Relaxed surfaces of BaAg3ZnTa3O12 (R-3)

Miller indices refer to the conventional cell with roughly a = 11.1 Å, c = 6.8 Å. A slab's termination, or an adsorbate's site, needn't be the most stable one. Unless it was free, the lattice is the bulk crystal's, which may come from another functional.

A (11-20) slab (6 Ag, 2 Ba, 24 O, 6 Ta and 2 Zn atoms, net moment 2 μB), relaxed in r2SCAN with the first 16 atoms held:
40
Lattice="6.7675 0 0 -2.2558 6.4545 0 0 0 26.9207" pbc="T T F"
O -1.847 6.171 11.741
Ta 1.128 1.614 11.811
Ag 4.512 1.614 11.811
Ag 0 4.841 11.811
Ta 3.384 4.841 11.811
O 1.847 3.511 11.882
O 4.416 3.592 12.888
O 2.665 1.01 12.999
O 0.096 1.921 13.431
O 2.665 5.728 13.49
O 0.096 4.898 14.063
Ag 0 0 14.606
Ta 3.384 0 14.606
Zn -1.128 3.227 14.606
Ba 2.256 3.227 14.606
O 4.416 1.556 15.15
O 4.687 2.301 8.092
O 0.554 2.622 8.205
Ag 2.619 2.592 8.243
O -0.443 5.143 8.557
Ba 6.49 0.137 8.74
Ta -0.927 3.344 9.081
Zn 0.736 6.079 9.663
O 2.058 1.181 10.202
O 4.243 4.154 10.161
O 2.35 6.088 10.582
O -0.437 2.278 10.666
O 1.803 0.753 15.746
O 4.446 4.494 15.701
O 1.935 5.473 16.064
O 2.832 2.787 17.337
O 6.433 0.349 17.409
Ag 4.79 1.813 17.391
Ta 3.493 4.95 17.428
Ta 1.459 1.401 17.561
O 0.246 2.81 17.988
O 4.941 4.428 18.5
Ag 0.142 4.741 18.505
O 2.086 5.008 18.678
O 2.165 0.282 18.821

A (11-20) slab (6 Ag, 2 Ba, 24 O, 6 Ta and 2 Zn atoms, net moment 4 μB), relaxed in r2SCAN with the first 16 atoms held:
40
Lattice="6.7675 0 0 -2.2558 6.4545 0 0 0 27.4117" pbc="T T F"
O 2.665 2.944 12.232
Ta 1.128 1.614 12.303
Ag 4.512 1.614 12.303
Ag 0 4.841 12.303
Ta 3.384 4.841 12.303
O 6.358 0.284 12.373
O 2.16 0.365 13.379
O 4.921 4.237 13.49
O 2.352 5.149 13.922
O 0.409 2.501 13.981
O 4.608 1.671 14.554
Ba 0 0 15.097
Zn 3.384 0 15.097
Ta -1.128 3.227 15.097
Ag 2.256 3.227 15.097
O -0.096 4.784 15.641
O 2.532 1 8.04
O 2.62 5.837 8.581
O 0.044 4.739 9.087
Ba 2.288 3.274 9.193
Ta 0.963 6.404 9.327
Ag 6.587 0.161 9.528
Zn -1.141 3.359 9.897
O 4.51 1.652 10.075
O 1.72 0.791 10.617
O 4.305 4.537 10.646
O 0.115 2.937 11.301
O 1.792 5.447 11.26
O 4.088 3.954 16.249
O 2.31 1.206 16.269
O -0.401 2.198 16.686
Ta 1.27 1.694 17.709
O -1.949 6.163 17.774
O 1.9 3.471 17.948
Ta 3.634 4.629 18.04
Ag 0.241 5.381 18.23
O 2.31 5.947 18.528
Ag 4.555 1.575 18.964
O 2.149 0.943 19.158
O 4.527 3.685 19.288

A (10-11) slab (6 Ag, 2 Ba, 24 O, 6 Ta and 2 Zn atoms, net moment 2 μB), relaxed in r2SCAN with the first 16 atoms held:
40
Lattice="6.8374 0 0 -2.3023 6.4381 0 0 0 26.4298" pbc="T T F"
O 6.317 0.205 11.725
Zn 1.116 1.585 11.771
Ag 4.535 1.585 11.771
O 2.753 2.965 11.817
Ag -0.035 4.804 11.771
Ta 3.384 4.804 11.771
O 1.83 5.39 12.938
O -0.057 2.903 12.983
O 4.461 4.394 13.447
O 1.865 0.606 13.522
O 4.459 1.599 14.046
Ba 2.233 3.17 14.544
Ta 5.651 3.17 14.544
Ta 1.082 6.389 14.544
Ag 4.5 6.389 14.544
O 0.007 4.74 15.042
O 3.778 0.282 7.601
O 4.02 3.781 7.8
O -0.085 2.471 8.01
Ag 1.996 3.041 8.078
Ba 6.493 0.008 8.339
O -0.364 4.983 8.801
Ta 5.362 3.304 8.919
Ta 0.893 6.37 9.251
O 4.675 1.608 9.685
O 1.825 1.02 9.997
O 2.227 5.287 10.161
O 4.891 4.217 10.661
O 2.673 5.701 15.48
O 0.035 1.942 15.608
O 2.712 0.945 16.152
O 4.486 3.395 16.203
Zn 3.645 5.077 17.172
Ta 0.757 1.504 17.346
Ag 4.364 1.479 17.281
O -1.504 6.056 17.699
O 1.821 2.923 17.84
Ag 0.395 4.756 17.811
O 2.158 6.066 18.091
O 6.044 2.039 18.223

A (3-2-12) slab (15 Ag, 5 Ba, 60 O, 15 Ta and 5 Zn atoms, net moment 6 μB), relaxed in r2SCAN with the first 46 atoms held:
100
Lattice="7.875 0 0 3.8772 12.48 0 0 0 29.951" pbc="T T F"
Ag 3.907 3.736 12.113
Ag 7.845 3.736 12.113
Ta 5.846 9.976 12.113
Ta 9.783 9.976 12.113
O 7.817 10.134 12.591
O 2.224 5.985 12.869
O 5.507 5.965 12.963
O 5.414 11.634 13.034
O 10.169 11.754 13.024
O 7.743 1.699 13.073
Zn 1.939 1.233 13.356
Ta 5.876 1.233 13.356
Ag 3.877 7.473 13.356
Ba 7.815 7.473 13.356
O 4.009 0.766 13.638
O 5.46 3.192 13.687
O 2.341 3.311 13.678
O 10.122 8.98 13.749
O 5.53 8.961 13.842
O 7.813 4.811 14.12
Ta 1.908 4.969 14.598
Ta 5.846 4.969 14.598
Ag 3.847 11.209 14.598
Ag 7.785 11.209 14.598
O 3.879 5.127 15.075
O 1.569 0.958 15.447
O 6.162 0.977 15.353
O 9.351 6.627 15.518
O 6.232 6.746 15.509
O 7.682 9.172 15.557
Ba 3.877 2.465 15.84
Ag 7.815 2.465 15.84
Ta 5.816 8.705 15.84
Zn 9.753 8.705 15.84
O 3.949 8.239 16.123
O 6.185 3.973 16.233
O 5.4 10.664 16.171
O 10.155 10.784 16.162
O 1.593 3.953 16.327
O 7.752 12.284 16.605
Ag 3.847 6.202 17.082
Ag 7.785 6.202 17.082
Ta 5.786 12.442 17.082
Ta 9.723 12.442 17.082
O 7.817 0.12 17.56
O 6.101 8.45 17.838
O 1.5 3.661 8.065
O 6.318 3.796 8.11
Ba 4.11 5.33 8.216
Ag 7.844 5.057 8.482
O 6.239 0.943 8.747
O 9.372 6.321 8.925
O 6.462 6.432 8.895
O 3.875 2.644 9.045
Ta 5.817 2.533 9.469
Ag 7.435 8.375 9.526
Ta 1.991 2.835 9.68
O 7.917 2.621 10.163
O 3.781 6.547 10.487
O 6.375 10.98 10.496
Ba 3.842 12.358 10.493
O 9.262 11.08 10.6
O 5.454 4.149 10.744
O 2.366 4.311 10.708
O 2.345 1.254 10.831
Ta 9.82 6.414 10.796
Ag 7.787 12.426 10.776
Zn 5.842 6.176 10.915
O 9.378 8.254 11.167
O 5.418 1.39 11.345
O 7.99 5.698 11.274
O 6.116 8.242 11.328
O 3.83 9.93 11.642
O 2.284 1.716 17.91
O 5.557 1.727 17.884
Ag 7.883 10.009 18.034
Zn 5.727 3.706 18.187
Ta 1.929 3.669 18.307
O 9.561 8.564 18.284
O 3.743 3.938 18.478
Ba 3.818 9.984 18.506
O 9.409 5.571 18.571
O 6.147 5.521 18.716
O 6.127 11.444 18.767
O 9.494 11.61 18.916
O 3.883 7.119 19.113
Ta 5.841 7.332 19.337
Ta 9.585 7.195 19.577
Ag 3.704 1.617 19.677
O 8.852 3.186 19.782
O 7.704 7.333 19.947
Ag 7.089 2.31 20.303
Zn 6.49 10.412 20.418
O 5.46 8.847 20.486
Ta 9.411 11.945 20.786
O 5.398 1.303 21.05
O 2.303 7.312 21.3
O 7.893 11.108 21.413
O 10.995 11.293 21.435
Ag 2.915 9.224 21.655

A (01-12) slab (12 Ag, 4 Ba, 48 O, 12 Ta and 4 Zn atoms, net moment 6 μB), relaxed in r2SCAN with the first 31 atoms held:
80
Lattice="6.8374 0 0 0 11.1796 0 0 0 28.1978" pbc="T T F"
O 2.29 10.636 11.857
Ag 2.268 2.795 11.967
Ta 5.686 2.795 11.967
Ag 2.268 8.385 11.967
Ta 5.686 8.385 11.967
O 2.245 6.133 12.076
O 6.761 4.473 12.352
O 0.368 1.719 12.529
O 6.317 10.004 12.84
O 6.763 7.197 13.219
O 4.132 8.314 13.271
Zn 1.116 0 13.564
Ag 4.535 0 13.564
Ta 1.116 5.59 13.564
Ba 4.535 5.59 13.564
O 4.938 2.866 13.857
O 2.307 3.982 13.909
O 2.753 1.175 14.289
O 1.865 9.461 14.599
O 2.309 6.706 14.776
O 6.825 5.046 15.052
Ta 3.384 2.795 15.161
Ag 6.803 2.795 15.161
Ta 3.384 8.385 15.161
Ag 6.803 8.385 15.161
O 6.78 0.543 15.271
O 4.459 10.063 15.547
O 4.903 7.309 15.723
O 4.015 4.414 16.034
O 4.461 1.608 16.413
O 1.83 2.724 16.465
O 0.294 8.731 7.633
O 0.255 2.235 7.758
O 3.067 3.023 7.923
Ag 5.036 2.434 8.011
Ag 4.98 7.886 8.341
O 4.522 0.53 8.947
Ta 1.544 2.892 8.919
O 6.828 6.584 8.86
O 2.939 7.09 8.984
Ta 1.303 8.079 8.984
O 2.268 9.861 9.254
O 1.634 4.614 9.783
Ba 6.809 0.024 10.143
O 2.186 1.493 10.067
O 6.49 2.806 10.236
Ta 3.423 10.988 10.28
Zn 3.318 5.644 10.422
Ag 6.769 5.506 10.479
O 0.441 8.467 10.73
O 4.674 9.504 10.711
O 5.122 6.663 11.073
O 4.114 3.91 11.371
O 4.629 1.07 11.649
Ba 2.165 0.035 16.657
Ta 5.633 0.087 16.715
Ag 2.07 5.389 16.788
Zn 5.663 5.549 16.756
O 2.661 8.471 17.062
O 6.827 9.585 17.071
O 0.429 6.729 17.606
O 6.83 1.099 17.864
O 6.324 3.958 18.111
Ag 4.459 8.435 18.312
O 4.428 6.188 18.411
Ta 0.902 8.412 18.413
O 4.59 10.652 18.372
Ag 4.374 3.007 18.491
Ta 0.815 2.661 18.755
O 2.602 1.79 19.012
O 1.761 9.95 19.297
O 1.841 4.351 19.378
Zn 3.12 0.047 19.46
O 6.22 8.425 19.548
Ta 3.047 5.781 19.621
O 1.915 7.252 19.831
Ag 6.562 11.034 20.034
Ba 6.411 5.71 20.205
O 0.049 2.241 20.32
O 3.989 5.53 21.12

A (12-32) slab (15 Ag, 5 Ba, 60 O, 15 Ta and 5 Zn atoms, net moment 8 μB), relaxed in r2SCAN with the first 38 atoms held:
100
Lattice="7.875 0 0 -3.8772 12.48 0 0 0 28.1325" pbc="T T F"
O 0.072 3.268 11.944
Ta 1.939 3.775 12.145
Zn 5.876 3.775 12.145
Ba 0 10.015 12.145
Ag 3.938 10.015 12.145
O 3.805 4.282 12.345
O 1.537 7.781 12.779
O -1.583 7.861 12.869
O -0.062 0.323 12.972
O 2.224 2.03 13.15
O 5.507 1.943 13.191
Ta 1.908 0.038 13.387
Ta 5.846 0.038 13.387
Ag -0.03 6.278 13.387
Ag 3.907 6.278 13.387
O -2.284 10.527 13.624
O 2.308 10.613 13.583
O 0.002 12.234 13.802
O 1.523 4.696 13.905
O 6.278 4.776 13.995
O 4.009 8.275 14.429
Ba -0.06 2.542 14.629
Ag 3.877 2.542 14.629
Ta -1.999 8.782 14.629
Zn 1.939 8.782 14.629
O -0.132 9.289 14.83
O 1.476 0.309 15.264
O 6.232 0.388 15.353
O 3.875 5.33 15.457
O -1.713 7.037 15.634
O 1.569 6.951 15.676
Ta 1.908 5.046 15.871
Ta 5.846 5.046 15.871
Ag -0.03 11.286 15.871
Ag 3.907 11.286 15.871
O 2.247 3.141 16.067
O 5.53 3.055 16.108
O -0.058 4.761 16.286
O 1.533 3.599 7.727
O 6.145 3.874 7.901
O 2.745 10.165 8.157
O 3.898 2.338 8.301
O 1.871 0.286 8.382
O 5.857 0.369 8.433
Ag 0.543 8.81 8.434
Ta 1.987 2.107 8.691
Ta 5.793 2.288 8.732
Ag 4.142 8.787 8.694
Ba 3.825 5.119 8.777
O 5.47 7.242 8.985
O 2.314 7.281 9.007
Ag -0.002 4.776 9.242
O -0.043 2.154 9.308
O 0.179 10.87 9.496
Ta 2.058 11.262 9.481
Zn -1.952 11.349 9.718
O 3.849 11.87 10.263
O 2.398 2.695 10.508
O 5.387 2.699 10.498
O -0.005 7.714 10.556
O -2.388 9.491 10.573
Ta -1.902 7.326 10.811
O 2.321 9.461 10.769
Ta 2.006 7.427 10.898
Ag 3.929 1.203 11.049
O -1.683 5.506 11.013
Ag -0.085 1.252 11.081
O 1.681 5.429 11.059
O 3.939 7.151 11.347
O 1.556 12.222 11.464
O -1.515 12.271 11.526
O 2.326 9.829 16.442
O -2.4 9.74 16.452
O 3.927 0.672 16.892
Zn 2.089 1.423 16.954
Ag 0.031 7.907 16.997
Ba 3.798 7.623 17.071
Ta 5.765 1.355 17.204
O -0.187 1.651 17.347
O 5.328 5.354 17.769
O 2.328 5.352 17.861
O -0.076 10.224 17.912
O 2.134 12.093 18.169
Ta -1.982 9.895 18.424
Ag 3.759 3.682 18.496
Ta 1.967 10.19 18.553
O 3.903 9.871 18.656
Ag 0.585 0.257 18.823
O 5.28 2.228 18.807
O 1.695 8.073 18.829
O 2.264 2.086 18.861
Ag 0.384 3.407 18.862
Zn -1.526 6.283 19.015
O -1.797 8.165 19.042
Ta 1.649 6.266 19.413
O -1.938 11.31 19.643
O -0.041 5.518 19.849
Ba 3.998 0.306 20.046
O 1.447 10.558 20.233
O 2.863 5.958 20.631

A (21-31) slab (12 Ag, 4 Ba, 48 O, 12 Ta and 4 Zn atoms, net moment 4 μB), relaxed in r2SCAN with the first 32 atoms held:
80
Lattice="6.8374 0 0 0.0695 11.094 0 0 0 29.3064" pbc="T T F"
O 4.609 4.525 12.11
O 4.132 1.683 12.311
O 4.973 10.152 12.678
O 4.547 7.192 13.044
O 0.52 8.359 13.095
Ta 3.384 0.086 13.325
Ag 6.803 0.086 13.325
Ta 3.419 5.633 13.325
Ba 6.837 5.633 13.325
O 6.317 2.907 13.554
O 2.29 4.074 13.605
O 1.865 1.114 13.971
O 2.705 9.583 14.338
O 2.228 6.741 14.539
Zn 1.116 2.874 14.934
Ag 4.535 2.874 14.934
O 4.611 5.149 14.899
Ta 1.151 8.421 14.934
Ag 4.57 8.421 14.934
O 4.459 0.598 14.969
O 0.074 10.1 15.329
O 6.435 7.258 15.53
O 0.368 4.634 15.897
O 6.78 1.673 16.263
O 2.753 2.84 16.314
Ba 2.233 0.115 16.543
Ta 5.651 0.115 16.543
Ag 2.268 5.662 16.543
Ta 5.686 5.662 16.543
O 1.782 8.483 16.772
O 4.592 9.65 16.824
O 4.167 6.689 17.19
O 4.415 9.231 7.578
O 4.429 6.529 8.187
Ba 4.508 0.594 8.613
Ta 3.769 8.174 8.883
Ag 0.1 8.412 8.975
O 2.81 4.422 9.146
Ag 4.79 4.838 9.096
O 6.717 5.361 9.056
O 6.86 10.714 9.054
O 1.974 7.176 9.244
O 2.653 9.889 9.441
O 2.249 1.6 9.715
O 5.162 3.009 9.856
Ta 1.506 5.406 9.961
Ta 1.344 0.098 10.185
O 4.954 8.311 10.317
O 0.561 3.972 11.19
O 6.77 1.165 11.364
Ag 2.385 8.371 11.634
Ag 2.317 2.834 11.731
Ta 5.705 2.804 11.697
O 2.217 6.054 11.721
O 2.227 10.625 11.905
Zn 5.665 8.498 12.073
O 5.009 4.098 17.538
O 4.503 1.2 17.749
Ag 0.258 3.137 17.937
Ta 3.625 2.863 18.116
Zn 3.446 8.442 18.137
Ag 6.883 8.46 18.137
O 6.9 10.547 18.053
O 6.738 6.322 18.203
O 2.368 4.481 18.48
O 1.981 1.773 18.766
O 5.244 8.526 19.31
O 2.541 10.061 19.275
O 2.189 7.169 19.473
Ta 1.405 5.51 19.722
Ta 1.451 0.403 19.943
O 4.24 3.025 19.912
Ag 4.736 10.674 19.895
Ba 4.643 6.109 20.097
Zn 6.056 2.724 20.417
O 6.666 4.536 20.399
O 6.474 0.887 20.471
O 2.418 5.096 21.214
O 2.349 0.852 21.445
Ag 2.414 2.982 21.562

A (13-41) slab (15 Ag, 5 Ba, 60 O, 15 Ta and 5 Zn atoms, net moment 5.9 μB), relaxed in r2SCAN with the first 36 atoms held:
100
Lattice="7.875 0 0 -3.8168 12.4223 0 0 0 28.1274" pbc="T T F"
Ag 0.091 3.657 12.234
Ag 4.028 3.657 12.234
Ta -1.818 9.868 12.234
Zn 2.12 9.868 12.234
O 0.049 9.665 12.74
O 1.69 1.365 12.892
O 6.282 1.405 12.978
O -2.234 8.102 13.144
O 4.06 5.721 13.195
O 2.522 8.012 13.223
Ta -1.848 6.134 13.482
Ta 2.089 6.134 13.482
Ag -3.756 12.345 13.482
Ba 0.181 12.345 13.482
O 1.657 4.256 13.74
O 6.413 4.166 13.819
O 0.119 6.547 13.769
O -2.103 10.863 13.985
O 2.489 10.904 14.072
O 4.13 2.603 14.224
Zn 2.059 2.4 14.73
Ta 5.997 2.4 14.73
Ag 0.151 8.611 14.73
Ag 4.088 8.611 14.73
O -0.012 2.196 15.236
O 5.688 6.318 15.388
O 2.405 6.359 15.474
O 5.581 0.634 15.64
O 2.461 0.544 15.719
O 0.183 10.675 15.691
Ba 0.121 4.876 15.978
Ag 4.058 4.876 15.978
Ta -1.788 11.088 15.978
Ta 2.15 11.088 15.978
O -2.22 9.209 16.236
O 4.116 11.5 16.265
O 5.488 3.682 8.136
O 0.127 8.322 8.077
O 2.478 3.752 8.154
O 1.683 10.521 8.222
Ba -0.076 2.5 8.275
O -1.718 10.539 8.27
Ag 4.006 2.479 8.564
O 3.976 8.973 8.634
Ag 0.035 11.762 8.624
Ta -1.641 8.621 8.658
Ta 1.981 8.738 8.694
O 2.336 6.697 8.824
O 5.661 6.854 8.773
O 5.377 1.027 9.014
O 2.581 1.037 9.072
O 0.167 4.898 9.275
Ag 4.107 11.013 9.506
Ta 2.019 4.948 9.555
Zn 5.95 4.957 9.564
O 0.083 0.664 10.397
O 3.872 4.702 10.388
O -1.402 8.814 10.521
O 1.694 8.8 10.496
O 1.59 3.048 10.697
O 6.544 2.956 10.805
Ta 5.877 1.11 10.925
Ba 4.063 7.331 10.934
Ta 1.915 1.131 10.975
Ag 0.129 7.262 11.036
O 3.995 1.581 11.343
O -1.474 11.618 11.369
O 1.909 11.725 11.357
O 1.739 5.902 11.511
O -1.504 5.918 11.577
O 4.215 9.934 11.737
O 2.521 9.134 16.341
O 2.371 3.325 16.561
O 5.766 3.318 16.658
O 0.251 7.419 16.687
Zn -1.761 7.515 16.997
Ag 3.998 1.378 17.171
Ag 0.225 1.142 17.267
Ta 2.127 7.401 17.252
O 4.014 7.259 17.672
O 1.822 11.201 17.966
O -1.495 11.281 18.028
O 0.143 3.409 18.259
Ta 2.158 3.594 18.335
O 1.884 5.492 18.267
Ag 0.116 9.648 18.535
Ta 6.081 3.268 18.632
O 4.027 3.448 18.788
Ba 4.137 9.644 18.832
O -1.425 8.208 18.896
O 1.757 8.283 18.892
Ag 4.969 6.029 19.009
O 1.94 1.775 19.213
O 6.218 1.604 19.392
Ag -0.083 6.442 19.415
Zn 1.517 12.412 19.36
Ta -1.599 12.371 19.601
O 6.264 4.643 19.874
O 0.017 12.086 20.445
O -2.97 11.612 20.453

A (02-21) slab (18 Ag, 6 Ba, 72 O, 18 Ta and 6 Zn atoms, net moment 7.9 μB), relaxed in r2SCAN with the first 40 atoms held:
120
Lattice="11.0942 0 0 0 11.1796 0 0 0 26.1609" pbc="T T F"
O 1.537 1.608 11.849
O 3.917 3.871 11.837
O 7.084 7.197 11.849
O 9.464 9.461 11.837
O 4.382 1.117 11.949
O 0.954 4.414 11.902
O 9.929 6.706 11.949
O 6.501 10.004 11.902
Ta 2.709 0 12.253
Zn 8.256 0 12.253
Ta 5.483 2.795 12.253
Ta 11.03 2.795 12.253
Zn 2.709 5.59 12.253
Ta 8.256 5.59 12.253
Ta 5.483 8.385 12.253
Ta 11.03 8.385 12.253
O 10.012 1.175 12.603
O 6.584 4.473 12.556
O 4.465 6.765 12.603
O 1.036 10.063 12.556
O 7.049 1.719 12.668
O 9.428 3.982 12.656
O 1.501 7.309 12.668
O 3.881 9.572 12.656
O 2.775 0.543 14.119
O 8.323 6.133 14.119
Ba 5.504 0 14.221
Ag 11.051 0 14.221
O 5.006 2.724 14.229
Ag 2.731 2.795 14.221
Ag 8.278 2.795 14.221
O 0.455 2.866 14.214
Ag 5.504 5.59 14.221
Ba 11.051 5.59 14.221
O 10.554 8.314 14.229
Ag 2.731 8.385 14.221
Ag 8.278 8.385 14.221
O 6.002 8.455 14.214
O 2.686 5.046 14.324
O 8.233 10.636 14.324
O 0.271 9.403 7.546
O 6.796 1.523 7.641
O 9.921 3.924 7.555
O 1.485 6.724 7.659
O 3.779 9.768 7.924
O 4.147 4.121 8.049
O 4.206 6.909 8.031
O 9.63 1.224 8.09
O 6.862 4.282 8.089
O 1.302 1.371 8.165
Zn 8.559 5.208 8.184
O 9.634 6.809 8.182
Ta 0.083 7.83 8.322
Zn 2.854 0.206 8.362
Ta 11.013 2.693 8.362
Ta 5.665 2.85 8.371
Ta 2.767 5.482 8.387
Ta 8.036 0.207 8.523
O 1.38 4.105 8.545
Ta 5.105 8.57 8.478
O 6.797 7.625 8.617
O 8.96 9.755 8.663
O 6.342 10.22 8.686
O 4.294 1.475 8.836
Ba 11.029 10.983 10.008
Ag 10.94 5.421 10.127
Ba 5.628 5.668 10.118
O 2.839 5.899 10.145
Ag 8.128 8.444 10.118
Ag 5.354 0.101 10.247
O 10.611 2.665 10.235
Ag 2.716 2.799 10.169
O 0.322 8.27 10.214
O 8.14 0.673 10.291
O 5.979 2.922 10.27
Ag 2.573 8.394 10.333
Ag 8.295 2.9 10.355
O 8.321 5.122 10.372
O 4.831 8.357 10.352
O 2.599 10.75 10.382
O 7.121 1.598 15.718
O 9.486 3.856 15.667
O 1.577 7.189 15.716
O 3.935 9.442 15.664
O 9.984 1.06 15.822
O 6.464 4.477 15.768
O 4.439 6.649 15.822
O 0.916 10.067 15.771
Zn 8.23 5.493 16.101
Zn 2.678 11.086 16.098
Ta 5.631 2.753 16.225
Ta 11.035 2.753 16.223
Ta 0.084 8.343 16.222
Ta 5.489 8.344 16.23
Ta 2.773 5.461 16.251
Ta 8.321 11.052 16.25
O 4.403 1.287 16.447
O 1.119 4.396 16.533
O 9.951 6.876 16.452
O 6.663 9.987 16.531
O 1.398 1.583 16.738
O 6.946 7.173 16.736
O 3.988 4.05 16.801
O 9.534 9.639 16.799
O 8.368 0.775 17.955
O 10.332 2.743 18.049
O 2.821 6.367 17.954
Ag 3.023 2.3 18.051
Ag 8.302 2.833 18.091
O 6.263 2.899 18.052
O 8.286 4.852 18.136
Ag 10.537 5.365 18.101
Ag 8.573 7.886 18.052
O 4.785 8.333 18.051
Ag 2.754 8.424 18.091
O 0.716 8.489 18.051
O 2.739 10.443 18.135
Ag 4.985 10.96 18.1
Ba 5.667 5.565 18.302
Ba 0.119 11.156 18.302
